Relaxed point defects in ScAl3N4 (Cm)

Each is one defect in a periodic cell, named by the atoms that it adds and removes. Nearby atoms may have rearranged, and its site needn't be the most stable one. Unless it was free, the lattice is the bulk crystal's, which may come from another functional.

One interstitial Mg atom (Al27MgN36Sc9, charge -3, atomic moments summing to 0.6 μB), loosely relaxed in r2SCAN:
73
Lattice="0 -9.6155 0 8.8607 0 4.8887 -8.4851 -4.8078 4.9062" pbc="T T T"
Sc 0.045 -9.446 0.056
Sc 0.047 -6.583 0.056
N -1.187 -8.014 1.054
N 0.152 -4.832 1.18
N 0.154 -1.582 1.181
Mg 2.446 -8.014 2.04
Al 1.848 -4.818 1.969
Al 1.85 -1.596 1.971
Al -1.253 -4.851 2.368
Al -1.252 -1.563 2.369
Al -2.308 -8.01 2.466
Al 0.02 -8.016 2.514
N 4.473 -8.015 3.202
N -1.206 -3.207 3.349
N -0.979 -9.589 3.382
N -0.984 -6.444 3.377
N 4.628 -4.773 3.395
N 4.629 -1.644 3.393
N -4.569 -9.651 3.806
N -4.566 -6.375 3.806
N 1.346 -4.77 3.85
N -4.479 -3.206 3.885
N 1.35 -1.645 3.853
N 1.303 -8.014 4.005
Al -5.411 -11.212 4.405
Al -5.375 -8.013 4.353
Al -5.411 -4.816 4.406
Al 6.23 -4.814 4.384
Al 0.409 -3.207 4.369
Al 6.23 -1.6 4.385
Al 0.522 -9.669 4.533
Al 6.331 -8.014 4.529
Al 0.52 -6.361 4.531
Sc -2.639 -9.531 4.714
Sc -2.637 -6.498 4.717
Sc 3.147 -4.737 4.824
Sc 3.15 -1.675 4.825
Sc -8.384 -8.014 4.902
Sc 3.265 -8.013 4.913
Sc -2.634 -3.207 4.869
N -2.506 -11.178 5.994
N 2.99 -9.727 6.012
N 2.987 -6.3 6.01
N -2.505 -4.852 5.997
N -2.581 -8.016 6.083
N 5.124 -8.011 6.087
N 3.206 -3.207 6.136
N -5.515 -10.987 6.265
N -5.731 -8.014 6.304
N -5.514 -5.042 6.266
N 5.816 -4.838 6.341
N 0.06 -3.208 6.297
N 5.817 -1.574 6.341
N 0.026 -9.616 6.382
N 0.021 -6.413 6.38
Al -0.895 -11.219 6.903
Al 4.633 -9.7 6.867
Al -0.922 -8.016 6.928
Al 4.63 -6.324 6.865
Al -0.897 -4.811 6.904
Al 4.894 -3.206 6.936
Al -3.885 -11.139 7.223
Al -4.008 -8.016 7.238
Al -3.886 -4.891 7.225
Al 1.696 -9.637 7.312
Al 1.693 -6.393 7.311
Al 1.74 -3.208 7.334
N 1.834 -11.208 8.293
N 1.861 -8.014 8.262
N 1.833 -4.824 8.294
N -1.424 -11.192 8.701
N -1.423 -4.837 8.703
N -1.355 -8.014 8.802

One interstitial Mg atom (Al27MgN36Sc9, charge -1, atomic moments summing to 0.5 μB), loosely relaxed in r2SCAN:
73
Lattice="0 -9.6155 0 8.8607 0 4.8887 -8.4851 -4.8078 4.9062" pbc="T T T"
Sc 0.034 -9.499 0.062
Sc 0.033 -6.529 0.059
N -1.121 -8.011 0.983
N 0.136 -4.856 1.173
N 0.136 -1.56 1.173
Al 1.849 -4.824 1.969
Al 1.85 -1.589 1.97
Mg 2.519 -8.016 2.061
Al -1.289 -4.847 2.356
Al -1.287 -1.569 2.357
Al -2.189 -8.012 2.457
Al 0.087 -8.016 2.456
N -1.065 -9.521 3.33
N 4.506 -8.015 3.253
N -1.067 -6.509 3.329
N -1.224 -3.207 3.346
N 4.62 -4.771 3.405
N 4.621 -1.645 3.406
N -4.519 -9.633 3.81
N -4.516 -6.394 3.811
N 1.298 -4.791 3.836
N 1.297 -1.622 3.837
N -4.484 -3.206 3.872
N 1.308 -8.014 3.966
Al -5.39 -11.206 4.408
Al -5.374 -8.013 4.363
Al -5.389 -4.823 4.408
Al 6.222 -4.803 4.386
Al 0.39 -3.207 4.363
Al 6.223 -1.61 4.388
Al 0.486 -9.649 4.511
Al 6.322 -8.014 4.509
Al 0.486 -6.38 4.511
Sc -2.641 -9.555 4.786
Sc -2.636 -6.475 4.788
Sc 3.117 -4.751 4.807
Sc 3.117 -1.661 4.807
Sc -8.386 -8.015 4.903
Sc 3.264 -8.013 4.947
Sc -2.653 -3.208 4.863
N -2.502 -11.188 6.006
N 2.997 -9.728 6.029
N 2.995 -6.3 6.029
N -2.502 -4.843 6.009
N -2.596 -8.016 6.099
N 3.209 -3.207 6.101
N 5.193 -8.013 6.181
N -5.499 -10.988 6.269
N -5.753 -8.014 6.308
N -5.497 -5.043 6.27
N 5.812 -4.838 6.334
N 0.068 -3.208 6.301
N 5.813 -1.574 6.335
N 0.015 -9.612 6.363
N 0.011 -6.417 6.362
Al -0.884 -11.223 6.9
Al 4.641 -9.718 6.866
Al -0.924 -8.015 6.939
Al 4.641 -6.308 6.866
Al -0.885 -4.807 6.902
Al 4.891 -3.206 6.919
Al -3.872 -11.134 7.249
Al 1.686 -9.644 7.311
Al -4.029 -8.015 7.255
Al 1.683 -6.384 7.311
Al -3.872 -4.897 7.25
Al 1.766 -3.207 7.28
N 1.824 -11.241 8.318
N 1.859 -8.014 8.268
N 1.825 -4.788 8.319
N -1.412 -11.182 8.701
N -1.41 -4.846 8.704
N -1.347 -8.014 8.805

One interstitial Mg atom (Al27MgN36Sc9, charge +1, atomic moments summing to 0.7 μB), loosely relaxed in r2SCAN:
73
Lattice="0 -9.6155 0 8.8607 0 4.8887 -8.4851 -4.8078 4.9062" pbc="T T T"
Sc -0.032 -6.458 0.027
Sc -0.039 -3.126 0.035
N 0.14 -8.104 1.195
N 0.075 -4.792 1.2
N 0.113 -1.474 1.221
Sc -1.765 -9.539 1.34
Al 1.892 -8.018 1.916
Al 1.889 -1.574 1.924
Al 1.771 -4.795 2.007
Al -1.342 -4.807 2.393
Al -0.539 -7.943 2.877
Al -0.5 -1.687 2.913
N 4.464 -7.992 3.247
N 4.486 -1.591 3.266
N 4.551 -4.792 3.352
N -1.051 -9.637 3.542
N -1.122 -6.333 3.49
N -1.119 -3.285 3.496
N -4.581 -9.604 3.816
N 1.206 -7.972 3.832
N -4.472 -6.427 3.843
N 1.227 -1.646 3.845
N 7.08 -9.587 3.937
N 1.394 -4.808 3.901
N -4.474 -3.173 3.851
Al 6.051 -7.965 4.251
Al -5.364 -4.801 4.314
Al 6.072 -1.601 4.299
Al -5.431 -11.213 4.383
Al -5.43 -7.998 4.386
Al 6.154 -4.789 4.377
Al 0.464 -6.288 4.547
Al 0.473 -3.331 4.558
Al 0.562 -9.616 4.659
Sc -2.7 -9.611 4.789
Sc 3.14 -7.976 4.845
Mg -8.224 -4.791 4.762
Sc -2.653 -6.401 4.863
Sc 3.195 -4.801 4.901
Sc -2.655 -3.199 4.869
Sc 3.154 -1.629 4.856
N -2.62 -11.186 6.049
N 2.825 -9.609 5.995
N -2.617 -8.029 6.045
N 5.449 -11.125 6.133
N 5.428 -8.09 6.09
N 3.1 -6.416 6.079
N -2.572 -4.8 6.096
N 3.102 -3.191 6.085
N -5.772 -11.185 6.299
N -5.771 -8.017 6.304
N -5.714 -4.801 6.253
N 5.776 -4.799 6.328
N 0.007 -12.813 6.396
N -0.042 -9.603 6.44
N 0.006 -6.397 6.394
Al 4.494 -9.613 6.844
Al -0.969 -11.207 6.934
Al -0.971 -8 6.938
Al 4.817 -6.446 6.87
Al 4.818 -3.15 6.879
Al -0.928 -4.797 6.985
Al -4.063 -11.169 7.212
Al -4.055 -8.026 7.22
Al -4.047 -4.798 7.194
Al 1.721 -6.405 7.309
Al 1.721 -3.195 7.312
Al 1.614 -9.605 7.385
N 1.91 -4.802 8.229
N 1.79 -11.225 8.337
N 1.786 -7.985 8.345
N -1.465 -11.209 8.769
N -1.465 -7.985 8.774

One interstitial C atom (Al27CN36Sc9, charge +2), loosely relaxed in r2SCAN:
73
Lattice="0 -9.6155 0 8.8607 0 4.8887 -8.4851 -4.8078 4.9062" pbc="T T T"
Sc 0.075 -9.527 0.095
Sc 0.075 -3.296 0.094
N 0.045 -1.604 1.188
N 0.035 -7.702 1.371
N 0.036 -5.121 1.369
Al 1.737 -1.603 2.038
Al 1.853 -7.931 2.133
Al 1.855 -4.888 2.132
C 0.065 -6.412 2.179
Al -1.55 -8.123 2.354
Al -1.549 -4.699 2.354
Al -1.392 -1.604 2.386
N -1.104 -6.411 3.162
N -1.265 -9.611 3.388
N 4.505 -8.038 3.362
N 4.504 -4.786 3.363
N -1.265 -3.211 3.388
N 4.547 -1.604 3.395
N -4.521 -9.612 3.894
N -4.447 -6.409 3.925
N -4.521 -3.208 3.893
N 1.239 -1.602 3.876
N 1.336 -8.064 3.961
N 1.335 -4.755 3.96
Al -5.417 -11.218 4.428
Al 0.374 -9.616 4.421
Al -5.411 -8.008 4.419
Al 6.105 -8.039 4.352
Al 0.527 -6.41 4.404
Al -5.412 -4.812 4.419
Al 6.105 -4.781 4.352
Al 0.373 -3.203 4.421
Al 6.178 -1.602 4.411
Sc -2.708 -9.611 4.9
Sc 3.15 -8.03 4.94
Sc -2.543 -6.412 4.868
Sc 3.149 -4.793 4.939
Sc -2.709 -3.213 4.9
Sc 3.077 -1.603 4.863
N -2.631 -11.219 6.075
N 3.125 -9.646 6.119
N -2.63 -7.982 6.102
N -2.629 -4.842 6.102
N 3.125 -3.176 6.118
N 3.101 -6.411 6.154
N -5.851 -14.404 6.341
N -5.702 -11.218 6.345
N -0.022 -9.618 6.343
N -5.85 -8.032 6.341
N 5.697 -8.026 6.299
N -0.03 -6.41 6.305
N 5.697 -4.795 6.299
N -0.022 -3.202 6.342
N 5.769 -1.603 6.34
Al -0.965 -11.218 6.868
Al 4.786 -9.655 6.932
Al -0.935 -8.015 6.947
Al 4.777 -6.41 6.942
Al -0.935 -4.805 6.946
Al 4.785 -3.165 6.931
Al -4.023 -11.22 7.289
Al 1.697 -9.613 7.278
Al -4.09 -7.991 7.266
Al 1.658 -6.411 7.315
Al -4.09 -4.833 7.266
Al 1.698 -3.211 7.277
N 1.823 -11.219 8.297
N 1.786 -8.02 8.341
N 1.784 -4.803 8.341
N -1.535 -11.217 8.719
N -1.368 -14.405 8.828
N -1.369 -8.03 8.829
Sc 0.275 -11.22 9.562

One interstitial C atom (Al27CN36Sc9, charge +4), loosely relaxed in r2SCAN:
73
Lattice="0 -9.6155 0 8.8607 0 4.8887 -8.4851 -4.8078 4.9062" pbc="T T T"
Sc 0.059 -6.4 0.038
Sc 0.06 -0.018 0.039
N -0.031 -8.016 1.245
N 0.027 -4.79 1.199
N 0.026 -1.629 1.2
Al 1.657 -8.016 2.033
Al 1.674 -4.761 2.029
Al 1.674 -1.655 2.029
Al -1.436 -8.017 2.45
Al 4.162 -6.23 2.361
Al -1.394 -4.828 2.352
Al -1.394 -1.591 2.353
Al 4.162 -0.187 2.362
N 4.664 -8.015 3.099
N -1.315 -9.633 3.448
N -1.316 -6.401 3.449
N 4.511 -4.796 3.387
N -1.234 -3.209 3.352
N 4.511 -1.622 3.387
N -4.615 -3.208 3.81
N -4.458 -9.65 3.943
N 1.317 -8.016 3.906
N -4.46 -6.381 3.943
N 1.246 -4.816 3.881
N 1.247 -1.6 3.881
Al -5.485 -11.201 4.349
Al -5.487 -4.831 4.349
Al 0.357 -9.618 4.394
Al -5.402 -8.016 4.429
Al 0.357 -6.414 4.395
Al 6.146 -4.812 4.402
Al 0.363 -3.208 4.4
Al 6.147 -1.603 4.402
Al 6.373 -8.016 4.557
Sc -2.768 -3.208 4.555
Sc 3.056 -11.218 4.892
Sc 3.197 -8.018 4.87
Sc 3.055 -4.815 4.891
Sc -2.644 -9.693 4.986
Sc -2.647 -6.338 4.987
N 3.142 -9.584 6.09
N -2.676 -8.015 6.077
N 3.141 -6.451 6.089
N 3.125 -3.21 6.063
N -2.727 -11.608 6.301
N -5.899 -11.211 6.298
N -0.086 -9.625 6.316
N -5.816 -8.015 6.347
N 5.726 -8.017 6.332
N -0.085 -6.407 6.317
N -5.899 -4.82 6.298
N 5.747 -4.814 6.32
N -2.729 -4.425 6.301
N 0.026 -3.208 6.337
N 5.748 -1.603 6.319
Al 4.8 -3.208 6.827
C -3.022 -12.824 6.885
Al 4.826 -9.635 6.946
Al -0.983 -8.015 6.931
Al 4.826 -6.398 6.945
Al -0.736 -11.25 7.043
Al -0.734 -4.783 7.045
Al 1.697 -9.581 7.256
Al -4.12 -8.017 7.278
Al 1.697 -6.454 7.257
Al 1.745 -3.209 7.271
N 1.763 -11.2 8.24
N 1.762 -4.834 8.239
N 1.838 -8.018 8.291
N -1.401 -11.222 8.809
N -1.472 -8.015 8.762
N -1.4 -4.809 8.81
Sc 0.363 -8.016 9.75

One interstitial C atom (Al27CN36Sc9, charge -2), loosely relaxed in r2SCAN:
73
Lattice="0 -9.6155 0 8.8607 0 4.8887 -8.4851 -4.8078 4.9062" pbc="T T T"
N -0.115 -7.922 1.235
N -0.108 -1.678 1.239
N -0.017 -4.8 1.255
Al 1.597 -7.946 2.012
Al 1.682 -4.8 2.045
Al 1.605 -1.654 2.014
Al -1.486 -11.233 2.446
Al -1.49 -7.98 2.446
Al -1.462 -4.799 2.449
N -1.34 -9.606 3.417
N 4.592 -8.004 3.449
N 4.461 -4.8 3.384
N -1.431 -6.394 3.484
N -1.43 -3.205 3.483
N 4.593 -1.597 3.45
N -4.663 -12.76 3.726
N -4.662 -6.454 3.725
N 1.164 -11.231 3.88
N -4.564 -9.608 3.888
N 7.125 -9.606 3.949
N 1.163 -7.982 3.879
N 1.151 -4.8 3.891
N 7.011 -3.217 3.868
Al -5.498 -4.8 4.236
Al -5.487 -11.206 4.387
Al 0.283 -9.606 4.387
Al -5.484 -8.009 4.389
Al 0.226 -6.405 4.438
Al 6.085 -4.799 4.381
Al 0.228 -3.194 4.438
Al 6.204 -8.013 4.459
Al 6.204 -1.583 4.462
Sc 3.043 -8.036 4.799
Sc 3.043 -1.564 4.799
Sc -2.752 -9.606 4.913
Sc 8.807 -6.374 4.878
Sc 2.997 -4.799 4.854
Sc 8.81 -3.224 4.88
Sc -8.243 -14.416 5.032
Sc -2.961 -6.267 5.004
Sc -2.96 -3.332 5.004
N -4.654 -4.797 5.949
N 3.128 -6.44 6
N 3.128 -3.16 6
N -2.701 -11.244 6.1
N 3.074 -9.608 6.08
N -2.699 -7.971 6.101
C -6.158 -4.799 6.118
N -2.197 -4.799 6.177
N 5.72 -11.191 6.341
N -0.089 -9.606 6.32
N 5.717 -8.022 6.339
N 5.718 -4.798 6.304
N 0.063 -12.723 6.351
N -5.851 -11.196 6.358
N -5.848 -8.021 6.358
N 0.062 -6.491 6.351
Al -0.997 -11.234 6.905
Al 4.763 -9.607 6.915
Al -0.997 -7.98 6.908
Al 4.789 -6.43 6.854
Al 4.788 -3.167 6.855
Al -0.623 -4.798 7.044
Al 1.741 -12.746 7.237
Al 1.74 -6.471 7.236
Al -4.112 -11.238 7.302
Al 1.633 -9.609 7.258
Al -4.11 -7.977 7.302
Al -3.592 -4.8 7.395
N 1.694 -4.801 8.084
N 1.761 -11.178 8.298
N 1.764 -8.039 8.298
N -1.473 -11.187 8.77

One interstitial C atom (Al27CN36Sc9, charge -4), loosely relaxed in r2SCAN:
73
Lattice="0 -9.6155 0 8.8607 0 4.8887 -8.4851 -4.8078 4.9062" pbc="T T T"
Sc 0.28 -9.566 0.173
N -0.126 -7.907 1.267
N -0.119 -4.698 1.253
N -0.096 -1.638 1.286
N 2.643 -3.177 1.461
Al 1.611 -4.752 1.994
Al 1.618 -1.61 2.045
Al 1.676 -7.799 2.067
Al -1.515 -11.232 2.455
Al -1.46 -7.982 2.514
Al -1.501 -4.773 2.469
Al 4.308 -6.545 2.643
N 4.58 -4.758 3.389
N 4.618 -1.618 3.439
N -1.398 -9.639 3.46
N -1.454 -6.363 3.506
N -1.473 -3.18 3.514
N 4.812 -8.154 3.583
N -4.66 -12.75 3.701
N -4.672 -6.449 3.736
N -4.558 -9.597 3.84
N 1.156 -11.229 3.905
N 1.009 -8.007 3.907
N 7.115 -6.385 3.929
N 1.091 -4.781 3.856
Al -5.545 -11.174 4.243
Al -5.49 -4.78 4.245
Al 0.235 -9.623 4.405
Al -5.484 -8.022 4.378
Al 0.203 -6.398 4.448
Al 6.162 -4.813 4.407
Al 0.202 -3.193 4.437
Al 6.221 -1.592 4.454
Sc 3.027 -7.968 4.627
Al 6.361 -8.046 4.551
Sc 3.006 -4.92 4.717
Sc 3.06 -1.577 4.798
Sc 8.817 -3.158 4.876
Sc -8.343 -11.143 4.959
Sc -2.801 -9.67 4.967
Sc -2.969 -6.273 5.004
Sc -3 -12.942 5.058
N 3.12 -3.233 5.929
N -6.227 -11.04 5.969
N 3.078 -9.584 6.016
N 3.141 -6.473 6.002
N -4.629 -4.766 5.963
N -2.691 -7.978 6.079
C -6.129 -14.351 6.156
N -2.782 -11.283 6.214
N -2.177 -4.833 6.181
N 0.029 -12.755 6.34
N 5.704 -11.2 6.319
N -0.134 -9.626 6.321
N 5.714 -4.808 6.319
N 5.772 -8.02 6.398
N 0.076 -6.495 6.368
Al 4.758 -3.197 6.818
Al 4.757 -9.576 6.871
Al -0.994 -7.988 6.9
Al 4.789 -6.447 6.852
Al -1.015 -11.26 6.97
Al -0.611 -4.823 7.065
Al 1.627 -9.606 7.179
Al 1.77 -6.479 7.232
Al 1.732 -3.172 7.162
Al -4.079 -7.99 7.309
Al -3.549 -4.823 7.415
N 1.739 -11.2 8.12
N 1.718 -4.807 8.097
N 1.768 -8.064 8.286
N -1.442 -8.013 8.767
N -1.254 -4.859 8.888

One interstitial C atom (Al27CN36Sc9, charge -3, atomic moments summing to 0.5 μB), loosely relaxed in r2SCAN:
73
Lattice="0 -9.6155 0 8.8607 0 4.8887 -8.4851 -4.8078 4.9062" pbc="T T T"
Sc 0.243 -9.609 0.135
N -0.121 -7.926 1.235
N -0.026 -4.792 1.254
N -0.109 -1.674 1.259
N 2.637 -3.21 1.455
Al 1.594 -7.93 2.024
Al 1.675 -4.807 2.048
Al 1.606 -1.647 2.028
Al -1.507 -11.236 2.452
Al -1.482 -7.987 2.463
Al 4.282 -6.433 2.493
Al -1.461 -4.792 2.457
N -1.365 -9.621 3.431
N 4.533 -4.744 3.366
N 4.608 -1.596 3.443
N 4.667 -8.054 3.457
N -1.433 -6.39 3.484
N -1.452 -3.197 3.496
N -4.664 -12.764 3.709
N -4.652 -6.456 3.749
N 1.157 -11.232 3.888
N -4.566 -9.606 3.874
N 1.1 -8.002 3.872
N 7.045 -6.38 3.888
N 1.105 -4.783 3.88
N 7.156 -0.007 3.959
Al -5.496 -4.798 4.24
Al -5.494 -11.204 4.353
Al 0.269 -9.616 4.391
Al -5.482 -8.012 4.39
Al 0.229 -6.405 4.434
Al 6.111 -4.793 4.384
Al 0.215 -3.19 4.443
Al 6.236 -8.022 4.474
Al 6.211 -1.587 4.458
Sc 3.043 -7.935 4.722
Sc 3.007 -4.902 4.778
Sc 3.05 -1.563 4.799
Sc -2.771 -9.625 4.938
Sc 8.822 -3.215 4.889
Sc -2.986 -12.933 5.031
Sc -2.948 -6.264 4.998
N 3.068 -9.583 6.047
N -4.65 -4.784 5.951
N 3.12 -3.193 5.96
N -2.687 -7.961 6.087
N 3.142 -6.44 6.068
C -6.152 -4.79 6.13
N -2.749 -11.245 6.151
N -2.188 -4.8 6.172
N -5.894 -11.185 6.283
N 5.708 -11.193 6.331
N -0.103 -9.613 6.321
N 5.733 -4.799 6.308
N 0.05 -12.723 6.355
N 5.736 -8.023 6.353
N 0.069 -6.49 6.355
Al 4.768 -3.183 6.829
Al -1.021 -11.238 6.922
Al 4.746 -9.593 6.894
Al -0.991 -7.981 6.905
Al 4.8 -6.432 6.87
Al -0.618 -4.801 7.048
Al 1.639 -9.604 7.228
Al 1.744 -6.471 7.248
Al 1.747 -3.142 7.206
Al -4.093 -7.964 7.299
Al -3.576 -4.809 7.394
N 1.691 -4.797 8.098
N 1.763 -11.182 8.255
N 1.764 -8.047 8.304
N -1.446 -8.014 8.774
Sc 0.366 -11.181 9.788

One interstitial C atom (Al27CN36Sc9, charge -1, atomic moments summing to 0.6 μB), loosely relaxed in r2SCAN:
73
Lattice="0 -9.6155 0 8.8607 0 4.8887 -8.4851 -4.8078 4.9062" pbc="T T T"
N -0.092 -7.943 1.224
N -0.005 -4.8 1.246
N -0.09 -1.657 1.225
N 2.63 -6.401 1.452
N 2.631 -3.198 1.452
Al 1.687 -4.799 2.046
Al 1.579 -7.93 2.053
Al 1.58 -1.669 2.053
Al -1.478 -11.225 2.436
Al -1.478 -7.992 2.436
Al -1.45 -4.8 2.43
N -1.329 -9.608 3.415
N 4.584 -7.998 3.438
N 4.462 -4.8 3.381
N 4.584 -1.601 3.437
N -1.401 -6.399 3.465
N -1.403 -3.203 3.466
N -4.64 -12.773 3.755
N -4.639 -6.438 3.758
N 1.17 -11.231 3.896
N -4.564 -9.606 3.894
N 7.082 -9.607 3.924
N 1.169 -7.983 3.896
N 1.165 -4.799 3.893
Al -5.508 -4.798 4.22
Al -5.483 -11.207 4.388
Al 0.287 -9.607 4.403
Al -5.482 -8.006 4.389
Al 0.245 -6.401 4.438
Al 6.087 -4.799 4.383
Al 0.245 -3.198 4.438
Al 6.189 -7.995 4.459
Al 6.189 -1.603 4.458
Sc 3.051 -11.182 4.814
Sc 3.052 -8.032 4.815
Sc -2.747 -9.608 4.907
Sc 8.817 -6.376 4.872
Sc 3.01 -4.799 4.863
Sc 8.817 -3.223 4.873
Sc -2.893 -6.3 4.957
Sc -8.318 -4.801 4.98
Sc -2.897 -3.301 4.958
N 3.128 -6.437 6.018
N -4.771 -4.791 6.021
N 3.127 -3.163 6.017
N -2.699 -11.245 6.095
N 3.083 -9.608 6.083
N -2.699 -7.971 6.095
C -6.165 -4.8 6.136
N -2.254 -4.8 6.149
N 0.039 -12.736 6.347
N 5.723 -11.194 6.34
N -0.086 -9.608 6.327
N 5.721 -8.019 6.34
N 0.04 -6.478 6.346
N 5.723 -4.799 6.309
Al -0.998 -11.228 6.909
Al 4.767 -9.607 6.92
Al -0.997 -7.986 6.909
Al 4.791 -6.424 6.864
Al 4.791 -3.173 6.863
Al -0.669 -4.799 7.011
Al 1.721 -12.75 7.229
Al 1.722 -6.466 7.23
Al -4.111 -11.231 7.299
Al 1.64 -9.608 7.259
Al -4.111 -7.985 7.299
Al -3.575 -4.799 7.429
N 1.694 -4.8 8.093
N 1.767 -11.185 8.293
N 1.768 -8.031 8.294
N -1.469 -11.187 8.774
N -1.469 -8.026 8.774

One interstitial C atom (Al27CN36Sc9, charge +3, atomic moments summing to 0.6 μB), loosely relaxed in r2SCAN:
73
Lattice="0 -9.6155 0 8.8607 0 4.8887 -8.4851 -4.8078 4.9062" pbc="T T T"
Sc 0.072 -9.528 0.094
Sc 0.073 -3.295 0.094
N 0.046 -1.604 1.184
N 0.045 -7.669 1.402
N 0.044 -5.153 1.4
Al 1.737 -1.602 2.038
Al 1.925 -7.98 2.13
C -0.14 -6.411 2.07
Al 1.925 -4.839 2.13
Al -1.566 -8.159 2.368
Al -1.566 -4.662 2.367
Al -1.393 -1.604 2.385
N -1.085 -6.41 3.152
N -1.257 -9.623 3.395
N 4.493 -8.039 3.358
N 4.493 -4.784 3.357
N -1.257 -3.2 3.395
N 4.556 -1.604 3.399
N -4.521 -9.613 3.896
N 7.118 -9.591 3.929
N 1.323 -8.021 3.93
N -4.447 -6.41 3.92
N 1.322 -4.799 3.93
N -4.521 -3.207 3.896
N 7.118 -3.229 3.93
N 1.248 -1.602 3.875
Al -5.415 -11.218 4.427
Al 0.379 -9.611 4.416
Al -5.407 -8.009 4.412
Al 6.1 -8.037 4.351
Al -5.407 -4.812 4.413
Al 6.1 -4.783 4.351
Al 0.379 -3.209 4.416
Al 6.181 -1.602 4.418
Al 0.544 -6.41 4.513
Sc -2.709 -9.611 4.902
Sc 3.147 -8.026 4.938
Sc -2.556 -6.412 4.869
Sc 3.147 -4.797 4.938
Sc -2.709 -3.212 4.902
Sc 3.085 -1.603 4.863
N -2.64 -11.22 6.076
N 3.123 -9.639 6.111
N -2.623 -7.979 6.1
N -2.624 -4.845 6.1
N 3.123 -3.184 6.111
N 3.092 -6.411 6.152
N -0.019 -9.615 6.337
N -5.84 -8.017 6.335
N 5.7 -8.024 6.3
N -0.03 -6.41 6.34
N -5.84 -4.803 6.335
N 5.699 -4.797 6.301
N -0.019 -3.206 6.336
N 5.768 -1.602 6.342
N -5.731 -11.218 6.361
Al -0.966 -11.219 6.853
Al 4.779 -9.659 6.933
Al 4.774 -6.41 6.939
Al 4.779 -3.162 6.933
Al -0.937 -8.022 6.955
Al -0.937 -4.799 6.955
Al -4.024 -11.219 7.291
Al 1.699 -9.608 7.271
Al -4.074 -7.98 7.269
Al 1.667 -6.412 7.339
Al -4.074 -4.843 7.269
Al 1.699 -3.216 7.271
N 1.836 -11.22 8.282
N 1.785 -8.024 8.35
N 1.784 -4.8 8.35
N -1.531 -11.217 8.714
Sc 0.292 -11.219 9.52
